Relaxed structures from a DFT study of CH3CCH adsorbed on Co(0001)

They can include metastable forms and reference structures, such as a clean host or a free molecule. Learned potentials proposed many of the starting structures, and made any amorphous part.

A slab (C3Co64H4, net moment 103.1 μB), relaxed in rev-vdW-DF2 with the first 32 atoms held:
71
Lattice="9.913 0 0 -4.9565 8.5849 0 0 0 22.5" pbc="T T F"
Co 0 1.431 6
Co 2.478 1.431 6
Co 4.957 1.431 6
Co 7.435 1.431 6
Co -1.239 3.577 6
Co 1.239 3.577 6
Co 3.717 3.577 6
Co 6.196 3.577 6
Co -2.478 5.723 6
Co 0 5.723 6
Co 2.478 5.723 6
Co 4.957 5.723 6
Co -3.717 7.87 6
Co -1.239 7.87 6
Co 1.239 7.87 6
Co 3.717 7.87 6
Co 1.239 0.715 8.001
Co 3.717 0.715 8.001
Co 6.196 0.715 8.001
Co 8.674 0.715 8.001
Co 0 2.862 8.001
Co 2.478 2.862 8.001
Co 4.957 2.862 8.001
Co 7.435 2.862 8.001
Co -1.239 5.008 8.001
Co 1.239 5.008 8.001
Co 3.717 5.008 8.001
Co 6.196 5.008 8.001
Co -2.478 7.154 8.001
Co 0 7.154 8.001
Co 2.478 7.154 8.001
Co 4.957 7.154 8.001
Co 0.004 1.429 10.032
Co 7.444 1.43 10.032
Co -1.233 3.576 10.036
Co 1.243 3.578 10.03
Co 6.204 3.577 10.03
Co -2.471 5.725 10.04
Co 0.004 5.725 10.041
Co 2.485 5.713 10.041
Co 4.96 5.712 10.041
Co -3.715 7.865 10.03
Co -1.233 7.876 10.04
Co 1.249 7.865 10.03
Co 3.724 7.862 10.034
Co 2.486 1.432 10.056
Co 4.961 1.431 10.057
Co 3.723 3.569 10.054
Co 1.218 0.697 11.969
Co 3.722 0.748 12.044
Co 6.225 0.698 11.97
Co 8.678 0.704 11.972
Co -0.003 2.854 11.973
Co 7.447 2.853 11.974
Co -1.235 5.008 11.98
Co 1.221 5.017 11.972
Co 3.722 5.005 12.019
Co 6.222 5.016 11.971
Co 2.486 7.141 11.969
Co 4.959 7.14 11.968
Co -2.474 7.168 11.97
Co 0.004 7.168 11.972
Co 2.397 2.846 12.052
Co 5.046 2.85 12.052
C 3.724 3.581 13.393
C 3.716 2.183 13.467
H 3.73 4.199 14.306
H 3.714 0.332 14.64
C 3.708 1.423 14.778
H 2.807 1.688 15.354
H 4.602 1.694 15.364
